Relaxed structures from a DFT study of interstitial Ni at the C core of the basal 30° Shockley partial in SiC (P63mc)

They can include metastable forms and reference structures, such as a clean host or a free molecule. Learned potentials proposed many of the starting structures, and made any amorphous part.

The defect in the dipole's cell (C448NiSi448, charge -2), relaxed in r2SCAN:
897
Lattice="19.1785 -20.1684 -0.681 18.2296 20.1684 0.7312 0 0 12.3107" pbc="T T T"
Si 20.821 -2.2 0.131
C 15.412 -0.331 0.077
C 17.262 -17.957 0.192
Si 20.829 -17.334 0.197
C 20.901 -5.354 0.241
Si 19.107 -4.728 0.227
C 19.059 -2.835 0.155
C 24.436 -2.801 0.185
Si 15.486 -2.217 0.185
Si 26.21 -2.138 0.197
Si 11.892 0.222 0.154
C 15.548 -15.434 0.286
C 20.88 -15.441 0.251
Si 19.11 -14.809 0.26
C 19.138 -12.913 0.291
C 24.494 -12.92 0.317
Si 15.583 -12.285 0.323
Si 20.924 -12.29 0.292
C 15.592 -10.402 0.322
C 20.932 -10.398 0.303
Si 17.368 -9.77 0.301
Si 22.714 -9.764 0.325
C 17.363 -7.879 0.283
C 22.708 -7.862 0.318
Si 15.581 -7.256 0.296
Si 20.92 -7.244 0.283
C 15.564 -5.375 0.267
Si 13.778 -4.746 0.305
Si 24.475 -4.698 0.278
C 13.741 -2.864 0.263
C 13.804 -12.902 0.363
C 10.258 -10.388 0.425
C 26.287 -10.404 0.387
Si 12.036 -9.765 0.373
C 12.033 -7.887 0.353
Si 10.255 -7.263 0.411
Si 26.286 -7.215 0.393
C 10.254 -5.395 0.417
C 26.282 -5.301 0.359
Si 10.24 -2.24 0.431
Si 28.071 -9.772 0.453
C 28.067 -7.857 0.478
Si 8.483 -4.761 0.501
Si 29.895 -4.701 0.544
C 10.26 -0.436 0.497
C 31.672 -5.352 0.597
C 8.481 -2.895 0.556
C 29.938 -2.802 0.604
Si 5.001 -2.217 0.65
C 3.214 -2.844 0.666
Si 31.751 -2.193 0.69
C 5.063 -0.326 0.749
Si 8.657 0.294 0.705
C 31.876 -0.297 0.837
Si 3.321 0.311 0.776
Si 35.414 0.321 0.839
Si 30.14 0.344 0.91
C 3.412 2.204 0.877
C 30.2 2.243 1.025
Si 7.024 2.806 0.967
Si 33.735 2.846 0.962
C 7.07 4.704 1.003
Si 5.294 5.343 0.968
Si 7.111 7.856 1.044
C 8.78 2.188 1.083
Si 28.48 2.974 1.142
Si 10.703 5.292 1.135
Si 32.015 5.377 1.069
C 10.692 7.213 1.129
C 28.49 4.828 1.163
Si 26.71 5.424 1.24
C 26.709 7.3 1.231
Si 12.474 7.848 1.209
Si 28.488 7.91 1.171
C 12.466 9.753 1.218
Si 24.928 10.406 1.226
C 24.93 12.285 1.221
Si 12.472 12.92 1.249
C 25.003 2.253 1.315
C 12.505 4.684 1.267
C 23.186 4.754 1.322
Si 16.079 5.345 1.329
Si 21.407 5.374 1.342
C 16.056 7.245 1.285
C 21.387 7.266 1.309
Si 17.829 7.874 1.305
Si 23.155 7.9 1.284
C 17.819 9.765 1.293
C 23.151 9.778 1.266
Si 14.249 10.387 1.263
Si 19.597 10.399 1.293
C 14.253 12.29 1.283
C 19.603 12.292 1.3
Si 17.828 12.914 1.309
Si 23.16 12.914 1.269
C 17.85 14.804 1.34
C 23.173 14.793 1.3
Si 16.08 15.437 1.339
Si 21.411 15.434 1.337
Si 25.077 0.353 1.437
C 14.371 2.185 1.434
C 19.718 2.216 1.427
Si 12.54 2.771 1.362
Si 17.925 2.834 1.426
Si 23.228 2.866 1.371
C 17.872 4.726 1.359
C 16.126 17.333 1.4
Si 17.918 17.963 1.418
C 23.35 -0.298 1.525
Si 19.815 0.32 1.532
C 17.991 19.859 1.497
C 18.074 -0.322 1.571
Si 14.511 0.288 1.616
C 19.92 -17.959 1.722
Si 18.161 -17.329 1.74
C 16.402 -2.848 1.725
C 21.737 -2.824 1.693
Si 18.154 -2.21 1.681
Si 23.505 -2.182 1.688
C 12.789 -0.373 1.734
C 18.209 -15.439 1.794
Si 16.443 -14.804 1.824
Si 21.786 -14.814 1.8
C 21.813 -12.914 1.83
Si 18.25 -12.289 1.834
C 18.259 -10.402 1.839
Si 20.039 -9.768 1.838
C 14.699 -7.885 1.845
C 20.033 -7.872 1.824
Si 18.248 -7.252 1.815
C 18.23 -5.366 1.778
C 23.585 -5.336 1.819
Si 16.442 -4.738 1.788
Si 21.785 -4.719 1.774
C 27.208 -2.722 1.816
Si 12.853 -2.244 1.816
C 16.468 -12.912 1.854
Si 12.923 -12.271 1.912
Si 23.604 -12.294 1.854
C 12.928 -10.396 1.904
C 23.609 -10.395 1.871
Si 14.703 -9.77 1.865
Si 25.394 -9.763 1.916
C 25.389 -7.849 1.921
Si 12.918 -7.265 1.881
Si 23.599 -7.232 1.862
C 12.908 -5.392 1.865
Si 11.129 -4.761 1.949
Si 27.192 -4.656 1.904
Si 9.366 -9.766 1.971
C 9.364 -7.893 1.956
Si 7.591 -7.267 2.02
Si 28.966 -7.227 2.035
C 7.596 -5.398 2.045
C 11.104 -2.881 1.976
C 28.976 -5.319 2.052
Si 5.838 -4.743 2.106
Si 7.648 -2.23 2.126
Si 29.051 -2.16 2.144
Si 32.58 -4.724 2.16
C 5.862 -2.856 2.17
C 32.628 -2.826 2.228
Si 2.345 -2.207 2.216
C 7.728 -0.343 2.248
Si 34.427 -2.202 2.266
C 2.407 -0.313 2.294
Si 0.66 0.318 2.316
Si 5.982 0.293 2.303
Si 27.636 0.551 2.347
C 34.512 -0.306 2.365
Si 32.757 0.329 2.402
Si 4.326 2.822 2.439
C 29.273 -0.294 2.455
C 6.088 2.186 2.463
C 32.84 2.22 2.496
C 4.381 4.719 2.492
Si 9.766 2.732 2.642
Si 31.09 2.863 2.566
C 9.794 4.657 2.642
C 31.122 4.751 2.614
Si 7.999 5.306 2.565
C 8.007 7.224 2.589
C 27.621 2.37 2.705
Si 29.369 5.421 2.694
C 29.376 7.297 2.702
Si 9.794 7.844 2.658
C 9.787 9.755 2.682
Si 11.57 10.39 2.747
Si 25.854 2.92 2.825
C 25.829 4.792 2.797
Si 13.397 5.324 2.803
Si 24.056 5.399 2.845
C 13.379 7.232 2.764
C 24.045 7.283 2.821
Si 15.156 7.863 2.812
Si 20.495 7.885 2.846
Si 25.818 7.908 2.776
C 15.145 9.759 2.808
C 20.487 9.771 2.83
C 25.816 9.78 2.757
Si 16.926 10.393 2.829
Si 22.263 10.405 2.809
C 11.569 12.3 2.773
C 16.931 12.291 2.843
C 22.267 12.291 2.81
Si 15.152 12.913 2.831
Si 20.496 12.917 2.839
C 11.609 2.131 2.894
C 22.365 2.23 2.929
C 15.2 4.715 2.871
C 20.533 4.737 2.893
Si 18.749 5.36 2.89
C 18.725 7.256 2.85
C 15.176 14.807 2.862
C 20.514 14.801 2.87
Si 18.748 15.436 2.888
C 18.788 17.329 2.946
C 26.058 -0.247 2.991
Si 22.454 0.335 3.045
C 17.059 2.207 2.979
Si 15.253 2.82 2.953
Si 20.584 2.848 2.951
C 15.453 -0.338 3.145
C 20.713 -0.312 3.09
Si 17.178 0.31 3.096
C 19.061 -2.836 3.234
Si 20.821 -2.199 3.21
C 17.26 -17.956 3.269
Si 20.825 -17.332 3.275
C 20.878 -15.44 3.329
Si 19.109 -14.808 3.339
C 15.574 -5.382 3.344
C 20.901 -5.355 3.32
Si 19.108 -4.729 3.305
C 13.77 -2.881 3.336
C 24.452 -2.788 3.261
Si 15.508 -2.224 3.259
Si 26.238 -2.118 3.28
Si 11.785 0.234 3.254
C 15.548 -15.433 3.362
C 13.804 -12.903 3.44
C 19.137 -12.913 3.369
C 24.497 -12.924 3.394
Si 15.583 -12.287 3.4
Si 20.923 -12.29 3.37
C 15.593 -10.405 3.399
C 20.931 -10.398 3.381
Si 12.037 -9.772 3.45
Si 17.37 -9.772 3.378
Si 22.714 -9.765 3.403
C 12.035 -7.896 3.431
C 17.366 -7.882 3.36
C 22.707 -7.863 3.396
Si 15.586 -7.262 3.374
Si 20.92 -7.245 3.362
C 26.284 -5.301 3.435
Si 13.791 -4.762 3.382
Si 24.481 -4.691 3.355
C 10.256 -10.389 3.503
C 26.288 -10.404 3.465
Si 28.071 -9.772 3.531
Si 10.252 -7.284 3.484
Si 26.286 -7.214 3.47
C 10.248 -5.425 3.491
C 28.067 -7.856 3.555
Si 8.479 -4.781 3.581
Si 29.893 -4.702 3.627
C 8.473 -2.913 3.643
Si 10.239 -2.318 3.586
C 31.671 -5.352 3.675
C 3.208 -2.845 3.74
C 29.934 -2.804 3.694
Si 4.991 -2.216 3.724
Si 31.746 -2.188 3.775
C 5.044 -0.325 3.812
Si 3.307 0.312 3.845
C 31.856 -0.294 3.933
Si 8.58 0.256 3.85
Si 35.414 0.321 3.915
Si 30.1 0.352 4.005
C 3.406 2.204 3.956
Si 7.031 2.795 4.031
Si 33.734 2.847 4.038
Si 5.298 5.339 4.046
C 10.216 -0.513 4.148
C 8.81 2.136 4.109
C 30.203 2.241 4.109
C 7.078 4.694 4.082
Si 32.016 5.377 4.146
Si 7.112 7.855 4.122
Si 28.474 2.93 4.229
C 28.486 4.804 4.244
Si 10.703 5.293 4.205
C 10.694 7.214 4.207
Si 28.486 7.91 4.249
C 12.508 4.686 4.332
Si 26.712 5.418 4.318
C 26.709 7.296 4.309
Si 12.476 7.85 4.285
C 12.466 9.755 4.295
C 23.151 9.777 4.343
Si 14.249 10.388 4.34
Si 24.928 10.405 4.304
C 24.929 12.283 4.298
Si 12.472 12.92 4.327
Si 23.159 12.913 4.345
C 25.003 2.262 4.39
Si 12.539 2.782 4.419
Si 23.229 2.867 4.446
C 17.874 4.727 4.437
C 23.186 4.755 4.399
Si 16.081 5.347 4.406
Si 21.407 5.374 4.42
C 16.057 7.247 4.363
C 21.386 7.266 4.387
Si 17.83 7.875 4.383
Si 23.155 7.899 4.361
C 17.82 9.765 4.371
Si 19.598 10.399 4.37
C 14.253 12.291 4.36
C 19.603 12.292 4.377
Si 17.828 12.914 4.386
C 17.849 14.804 4.417
C 23.171 14.792 4.374
Si 16.079 15.437 4.416
Si 21.409 15.433 4.413
Si 25.117 0.37 4.498
C 14.371 2.188 4.493
C 19.72 2.216 4.507
Si 17.929 2.836 4.505
C 16.126 17.332 4.477
Si 17.916 17.963 4.494
C 23.37 -0.289 4.587
Si 19.816 0.32 4.615
C 17.988 19.859 4.572
C 12.854 -0.37 4.729
C 18.075 -0.322 4.655
Si 14.546 0.29 4.654
C 19.917 -17.959 4.8
Si 18.158 -17.329 4.818
C 16.406 -2.849 4.807
C 21.741 -2.821 4.769
Si 18.157 -2.21 4.762
Si 23.509 -2.174 4.761
C 18.208 -15.438 4.872
Si 16.442 -14.804 4.902
Si 21.786 -14.813 4.878
C 16.467 -12.912 4.932
C 21.814 -12.914 4.908
Si 18.249 -12.289 4.913
Si 23.606 -12.298 4.932
C 18.259 -10.402 4.917
C 23.61 -10.397 4.949
Si 14.708 -9.776 4.943
Si 20.039 -9.769 4.917
C 14.709 -7.897 4.922
C 20.033 -7.873 4.902
Si 18.249 -7.253 4.893
Si 23.6 -7.232 4.938
C 12.933 -5.426 4.94
C 18.232 -5.367 4.856
C 23.586 -5.336 4.894
Si 16.445 -4.739 4.868
Si 21.787 -4.717 4.851
C 27.199 -2.732 4.897
Si 12.88 -2.262 4.872
Si 12.923 -12.272 4.99
C 12.929 -10.398 4.982
Si 25.395 -9.764 4.994
C 9.363 -7.897 5.037
C 25.39 -7.849 4.999
Si 12.931 -7.286 4.958
Si 11.156 -4.836 5.013
Si 27.19 -4.66 4.983
C 11.173 -3.012 5.013
Si 9.365 -9.769 5.051
Si 7.589 -7.272 5.099
Si 28.965 -7.229 5.113
C 7.59 -5.404 5.123
C 28.973 -5.323 5.13
Si 5.83 -4.751 5.183
Si 32.582 -4.725 5.237
C 5.839 -2.869 5.244
Si 7.608 -2.244 5.201
Si 29.022 -2.149 5.223
C 32.633 -2.829 5.303
Si 2.341 -2.208 5.293
Si 34.43 -2.202 5.343
C 7.611 -0.358 5.313
C 2.401 -0.314 5.369
C 34.52 -0.307 5.441
Si 0.654 0.318 5.393
Si 5.921 0.296 5.377
C 29.161 -0.263 5.516
Si 32.77 0.331 5.471
C 6.089 2.185 5.533
Si 4.326 2.826 5.515
C 32.843 2.221 5.573
Si 31.094 2.865 5.64
C 4.382 4.72 5.569
Si 8.005 5.3 5.643
Si 9.799 2.721 5.696
C 9.799 4.648 5.71
C 31.124 4.752 5.691
C 8.009 7.219 5.667
Si 9.795 7.844 5.735
C 27.593 2.374 5.778
Si 29.37 5.423 5.763
C 13.38 7.233 5.838
C 29.376 7.298 5.777
C 9.787 9.755 5.76
C 25.815 9.778 5.835
Si 11.57 10.389 5.825
C 10.25 -0.523 5.904
Si 25.839 2.93 5.9
C 15.199 4.715 5.946
C 25.823 4.799 5.877
Si 13.398 5.325 5.877
Si 24.052 5.402 5.923
C 18.725 7.256 5.929
C 24.043 7.285 5.898
Si 15.156 7.864 5.889
Si 20.495 7.885 5.924
Si 25.817 7.907 5.853
C 15.146 9.759 5.885
C 20.487 9.771 5.908
Si 16.926 10.393 5.907
Si 22.264 10.405 5.887
C 11.569 12.299 5.851
C 16.932 12.29 5.92
C 22.267 12.291 5.888
Si 15.153 12.913 5.909
Si 20.496 12.916 5.916
C 15.177 14.806 5.94
C 20.513 14.801 5.947
C 25.952 -0.285 6.047
C 11.648 2.151 5.952
C 22.369 2.23 6.008
Si 15.247 2.82 6.026
Si 20.586 2.847 6.03
C 20.534 4.737 5.971
Si 18.749 5.36 5.968
Si 18.747 15.436 5.966
C 18.785 17.329 6.023
Si 22.466 0.336 6.115
Si 27.591 0.555 6.142
C 17.054 2.207 6.053
C 15.433 -0.333 6.222
C 20.722 -0.312 6.168
Si 11.885 0.254 6.189
Si 17.167 0.31 6.176
C 17.26 -17.957 6.349
C 19.063 -2.835 6.314
C 24.436 -2.801 6.34
Si 15.505 -2.22 6.338
Si 20.824 -2.2 6.289
Si 20.824 -17.332 6.352
C 15.547 -15.434 6.441
C 20.878 -15.44 6.406
Si 19.109 -14.808 6.416
C 19.137 -12.913 6.447
Si 20.924 -12.291 6.448
C 17.366 -7.881 6.438
Si 20.92 -7.245 6.439
C 15.572 -5.381 6.422
C 20.902 -5.355 6.397
Si 19.109 -4.729 6.384
Si 24.475 -4.698 6.434
C 13.765 -2.873 6.413
Si 26.21 -2.138 6.352
C 13.803 -12.903 6.519
C 24.5 -12.929 6.472
Si 15.583 -12.287 6.48
C 15.593 -10.406 6.479
C 20.932 -10.398 6.459
C 26.288 -10.406 6.542
Si 12.037 -9.773 6.529
Si 17.369 -9.772 6.457
Si 22.715 -9.765 6.481
C 12.035 -7.898 6.509
C 22.708 -7.862 6.474
Si 15.585 -7.261 6.452
Si 26.286 -7.215 6.549
C 26.282 -5.301 6.515
Si 13.789 -4.758 6.459
Si 10.265 -2.322 6.497
C 10.257 -10.391 6.582
Si 28.071 -9.773 6.609
C 28.067 -7.857 6.634
Si 10.252 -7.287 6.567
C 10.25 -5.429 6.567
Si 8.484 -4.78 6.65
Si 29.895 -4.701 6.699
C 8.488 -2.909 6.691
C 31.672 -5.352 6.753
C 3.203 -2.848 6.818
C 29.938 -2.802 6.759
Si 4.982 -2.221 6.803
Si 31.751 -2.193 6.845
Si 8.674 0.219 6.79
C 5.017 -0.33 6.888
Si 3.293 0.312 6.925
C 31.876 -0.298 6.992
Si 35.412 0.321 6.995
C 3.405 2.204 7.03
Si 30.141 0.344 7.066
C 8.844 2.103 7.149
Si 7.049 2.771 7.103
Si 33.734 2.846 7.118
Si 5.304 5.33 7.124
C 30.2 2.243 7.181
C 7.088 4.678 7.157
Si 32.014 5.376 7.225
Si 7.114 7.853 7.2
Si 28.48 2.973 7.298
C 28.49 4.828 7.318
Si 10.702 5.29 7.282
C 10.693 7.212 7.282
Si 28.487 7.908 7.328
C 12.51 4.697 7.406
Si 26.71 5.423 7.396
C 16.056 7.246 7.44
C 26.708 7.299 7.387
Si 12.475 7.848 7.362
Si 23.155 7.899 7.44
C 12.466 9.753 7.373
C 17.819 9.765 7.448
C 23.15 9.777 7.421
Si 14.249 10.387 7.418
Si 19.597 10.399 7.448
Si 24.928 10.404 7.382
C 14.253 12.29 7.438
C 24.928 12.281 7.377
Si 12.472 12.92 7.405
Si 23.159 12.911 7.424
C 25.003 2.253 7.471
Si 12.544 2.797 7.493
Si 23.228 2.866 7.528
C 17.872 4.726 7.514
C 23.186 4.754 7.478
Si 16.079 5.346 7.484
Si 21.407 5.373 7.499
C 21.386 7.265 7.465
Si 17.829 7.875 7.461
C 19.603 12.292 7.455
Si 17.827 12.914 7.464
C 17.849 14.803 7.495
C 23.168 14.788 7.453
Si 16.079 15.437 7.495
Si 21.406 15.431 7.491
Si 25.078 0.353 7.593
C 14.366 2.192 7.567
C 19.717 2.216 7.583
Si 17.925 2.835 7.582
C 16.125 17.333 7.556
Si 17.916 17.963 7.574
C 18.071 -0.321 7.73
C 23.351 -0.298 7.683
Si 14.492 0.293 7.727
Si 19.814 0.32 7.69
C 17.987 19.859 7.654
Si 18.154 -2.209 7.84
Si 23.505 -2.182 7.845
C 12.756 -0.352 7.785
C 19.919 -17.959 7.878
Si 18.16 -17.329 7.896
C 18.209 -15.439 7.95
C 18.23 -5.366 7.934
Si 16.442 -4.737 7.945
Si 21.785 -4.719 7.93
C 16.402 -2.847 7.884
C 21.737 -2.824 7.85
Si 12.846 -2.235 7.938
Si 16.443 -14.804 7.98
Si 21.789 -14.816 7.955
C 16.468 -12.912 8.01
C 21.815 -12.915 7.985
Si 18.25 -12.289 7.991
Si 23.607 -12.299 8.009
C 18.259 -10.402 7.996
C 23.61 -10.398 8.026
Si 14.704 -9.771 8.021
Si 20.039 -9.768 7.994
C 14.701 -7.887 8
C 20.032 -7.872 7.98
Si 12.92 -7.269 8.034
Si 18.248 -7.252 7.971
Si 23.599 -7.232 8.017
C 12.912 -5.399 8.014
C 23.585 -5.336 7.975
C 27.208 -2.722 7.972
Si 12.923 -12.272 8.069
C 12.928 -10.397 8.062
Si 9.365 -9.767 8.131
Si 25.395 -9.764 8.071
C 9.364 -7.894 8.118
C 25.389 -7.85 8.077
Si 11.135 -4.774 8.078
Si 27.192 -4.657 8.06
C 11.116 -2.906 8.056
Si 7.591 -7.267 8.177
Si 28.966 -7.227 8.19
C 7.595 -5.399 8.198
C 28.976 -5.319 8.207
Si 5.833 -4.751 8.258
Si 32.58 -4.724 8.316
C 5.849 -2.869 8.313
Si 7.632 -2.258 8.261
Si 29.051 -2.161 8.3
C 7.662 -0.384 8.299
C 32.628 -2.826 8.383
Si 2.342 -2.209 8.373
Si 34.427 -2.202 8.423
Si 5.95 0.285 8.417
C 2.402 -0.314 8.453
C 34.512 -0.306 8.522
Si 0.657 0.318 8.474
Si 27.637 0.552 8.503
C 29.274 -0.294 8.61
Si 32.758 0.329 8.558
C 6.095 2.175 8.6
Si 4.333 2.82 8.587
C 4.385 4.715 8.645
C 32.84 2.22 8.652
Si 31.09 2.862 8.722
Si 8.005 5.294 8.721
C 8.008 7.217 8.744
Si 9.793 2.707 8.765
C 9.796 4.644 8.784
C 31.122 4.751 8.77
Si 29.369 5.421 8.85
Si 9.794 7.841 8.812
C 9.787 9.753 8.837
C 27.622 2.37 8.861
C 13.378 7.232 8.917
C 29.376 7.297 8.859
Si 25.818 7.908 8.932
C 25.816 9.779 8.914
Si 11.57 10.387 8.903
C 11.57 12.299 8.929
C 11.65 2.176 9.025
Si 25.854 2.92 8.98
C 15.196 4.713 9.024
C 20.532 4.737 9.049
C 25.829 4.792 8.953
Si 13.395 5.325 8.957
Si 18.747 5.359 9.046
Si 24.056 5.399 9
C 18.724 7.255 9.006
C 24.045 7.283 8.976
Si 15.155 7.863 8.968
Si 20.494 7.885 9.002
C 15.145 9.759 8.963
C 20.487 9.77 8.985
Si 16.926 10.393 8.985
Si 22.263 10.405 8.965
C 16.931 12.29 8.998
C 22.267 12.29 8.966
Si 15.152 12.913 8.987
Si 20.496 12.916 8.995
C 15.176 14.806 9.018
C 20.513 14.8 9.026
Si 18.748 15.435 9.044
C 26.059 -0.247 9.146
C 17.051 2.206 9.129
C 22.364 2.23 9.085
Si 15.244 2.817 9.104
Si 20.582 2.847 9.108
C 18.786 17.329 9.102
C 20.71 -0.312 9.248
Si 17.152 0.309 9.246
Si 22.452 0.335 9.201
C 15.412 -0.332 9.287
Si 11.805 0.265 9.307
C 17.262 -17.957 9.425
Si 20.83 -17.334 9.429
C 19.058 -2.835 9.392
C 24.453 -2.788 9.417
Si 15.487 -2.218 9.41
Si 20.818 -2.199 9.367
Si 26.238 -2.118 9.436
C 10.198 -0.472 9.438
C 15.548 -15.434 9.518
C 20.88 -15.442 9.483
Si 19.11 -14.809 9.493
C 19.138 -12.913 9.524
C 24.498 -12.927 9.55
Si 20.924 -12.291 9.525
C 20.931 -10.399 9.536
Si 17.368 -9.77 9.534
C 17.363 -7.879 9.515
Si 15.581 -7.256 9.529
Si 20.919 -7.245 9.517
C 15.565 -5.375 9.499
C 20.9 -5.354 9.476
Si 13.779 -4.747 9.533
Si 19.106 -4.728 9.462
Si 24.482 -4.691 9.511
C 13.743 -2.864 9.48
C 13.804 -12.903 9.597
Si 15.583 -12.285 9.557
C 15.592 -10.403 9.556
C 26.288 -10.405 9.619
Si 12.036 -9.766 9.607
Si 22.714 -9.765 9.557
C 12.034 -7.888 9.586
C 22.707 -7.863 9.551
Si 10.255 -7.266 9.642
Si 26.286 -7.215 9.625
C 10.253 -5.399 9.641
C 26.285 -5.301 9.59
Si 10.239 -2.257 9.623
C 10.257 -10.387 9.66
Si 28.072 -9.773 9.686
C 28.068 -7.857 9.711
Si 8.481 -4.765 9.731
C 31.671 -5.352 9.831
Si 29.893 -4.702 9.782
C 8.474 -2.9 9.78
C 29.934 -2.804 9.849
C 3.212 -2.846 9.895
Si 4.998 -2.221 9.879
Si 31.746 -2.188 9.93
Si 8.558 0.183 9.86
C 5.057 -0.328 9.959
Si 3.317 0.31 9.999
C 31.856 -0.294 10.089
Si 35.416 0.321 10.072
C 3.414 2.202 10.107
Si 30.1 0.352 10.161
C 8.79 2.108 10.192
Si 7.041 2.769 10.184
Si 33.735 2.847 10.194
C 7.081 4.681 10.233
Si 5.302 5.332 10.201
C 30.203 2.241 10.265
Si 32.016 5.377 10.302
Si 7.112 7.854 10.276
Si 28.474 2.93 10.384
C 28.486 4.804 10.4
Si 10.7 5.284 10.356
C 10.691 7.209 10.36
Si 12.473 7.846 10.442
Si 28.487 7.912 10.405
C 25.002 2.262 10.545
C 12.508 4.694 10.49
Si 26.713 5.418 10.474
C 16.054 7.244 10.518
C 21.386 7.266 10.543
C 26.71 7.297 10.464
Si 17.828 7.874 10.538
Si 23.155 7.9 10.517
C 12.465 9.752 10.451
C 17.819 9.764 10.526
C 23.151 9.778 10.498
Si 14.248 10.386 10.496
Si 19.597 10.399 10.526
Si 24.928 10.407 10.46
C 14.253 12.29 10.516
C 19.603 12.291 10.533
C 24.93 12.285 10.455
Si 12.472 12.92 10.482
Si 17.828 12.914 10.542
Si 23.16 12.912 10.501
C 23.171 14.789 10.53
C 14.371 2.188 10.647
Si 12.545 2.79 10.583
Si 23.228 2.867 10.602
C 17.869 4.725 10.593
C 23.185 4.755 10.554
Si 16.076 5.343 10.563
Si 21.407 5.374 10.575
C 17.85 14.803 10.573
Si 16.08 15.437 10.572
Si 21.41 15.433 10.569
C 16.127 17.332 10.633
C 23.37 -0.289 10.742
Si 25.117 0.37 10.653
C 19.713 2.215 10.662
Si 17.92 2.833 10.66
Si 17.918 17.963 10.651
C 17.991 19.858 10.732
C 18.056 -0.321 10.807
Si 14.504 0.286 10.816
Si 19.804 0.319 10.768
C 21.74 -2.821 10.924
Si 18.145 -2.209 10.916
Si 23.509 -2.175 10.916
C 12.806 -0.37 10.894
C 19.923 -17.96 10.955
Si 18.162 -17.33 10.973
C 18.21 -15.439 11.027
Si 21.788 -14.815 11.032
Si 18.246 -7.251 11.048
C 18.226 -5.364 11.012
C 23.586 -5.336 11.049
Si 16.436 -4.734 11.022
Si 21.787 -4.717 11.006
C 16.389 -2.843 10.961
Si 12.848 -2.233 11.025
Si 16.443 -14.804 11.057
C 16.468 -12.912 11.088
C 21.814 -12.914 11.063
Si 12.923 -12.269 11.146
Si 18.25 -12.289 11.068
Si 23.605 -12.296 11.085
C 12.928 -10.394 11.138
C 18.259 -10.401 11.072
C 23.609 -10.396 11.103
Si 14.703 -9.768 11.099
Si 20.038 -9.768 11.072
Si 25.395 -9.763 11.148
C 14.699 -7.884 11.077
C 20.031 -7.872 11.057
Si 12.919 -7.261 11.113
Si 23.599 -7.232 11.093
C 12.91 -5.39 11.094
Si 27.19 -4.66 11.138
C 27.199 -2.732 11.053
Ni 10.197 0.841 11.125
Si 9.367 -9.76 11.207
C 9.367 -7.884 11.193
C 25.389 -7.848 11.154
Si 11.132 -4.757 11.168
C 11.112 -2.899 11.166
Si 7.592 -7.263 11.255
Si 28.965 -7.229 11.268
C 7.596 -5.395 11.279
C 28.974 -5.323 11.286
Si 5.834 -4.748 11.338
Si 32.582 -4.725 11.392
C 5.848 -2.87 11.398
Si 7.626 -2.238 11.359
Si 29.022 -2.149 11.378
C 32.633 -2.829 11.459
Si 2.35 -2.208 11.45
Si 34.43 -2.202 11.499
C 7.652 -0.371 11.456
C 2.419 -0.314 11.53
Si 5.959 0.288 11.526
C 34.52 -0.307 11.597
Si 0.666 0.317 11.551
Si 32.77 0.331 11.627
C 29.161 -0.263 11.671
C 6.096 2.182 11.693
C 32.844 2.221 11.729
Si 4.333 2.822 11.669
C 4.382 4.718 11.724
Si 31.094 2.865 11.796
C 31.124 4.752 11.847
Si 7.995 5.304 11.796
C 8.006 7.222 11.821
C 27.592 2.374 11.933
Si 9.775 2.754 11.945
C 9.794 4.663 11.87
Si 29.371 5.424 11.918
C 29.377 7.299 11.932
Si 9.794 7.841 11.889
C 9.787 9.753 11.915
C 25.823 4.799 12.032
Si 13.392 5.318 12.04
C 13.377 7.229 11.998
Si 15.154 7.861 12.046
Si 25.819 7.91 12.009
C 15.145 9.758 12.041
C 25.818 9.782 11.991
Si 11.57 10.388 11.98
Si 22.264 10.405 12.043
C 11.569 12.299 12.006
C 22.268 12.292 12.044
C 11.686 2.162 12.135
Si 25.839 2.931 12.055
C 15.194 4.71 12.105
C 20.533 4.736 12.126
Si 18.748 5.359 12.123
Si 24.053 5.403 12.078
C 18.724 7.255 12.084
C 24.044 7.286 12.054
Si 20.495 7.885 12.079
C 20.487 9.771 12.063
Si 16.925 10.392 12.063
C 16.931 12.29 12.076
Si 15.153 12.913 12.064
Si 20.497 12.917 12.073
C 15.177 14.806 12.095
C 20.515 14.802 12.104
Si 18.749 15.436 12.122
C 25.951 -0.285 12.202
C 17.048 2.206 12.212
C 22.367 2.23 12.162
Si 15.238 2.813 12.187
Si 20.584 2.847 12.184
C 18.791 17.33 12.18
C 20.718 -0.312 12.319
Si 17.152 0.309 12.334
Si 22.463 0.335 12.268
Si 27.591 0.555 12.297
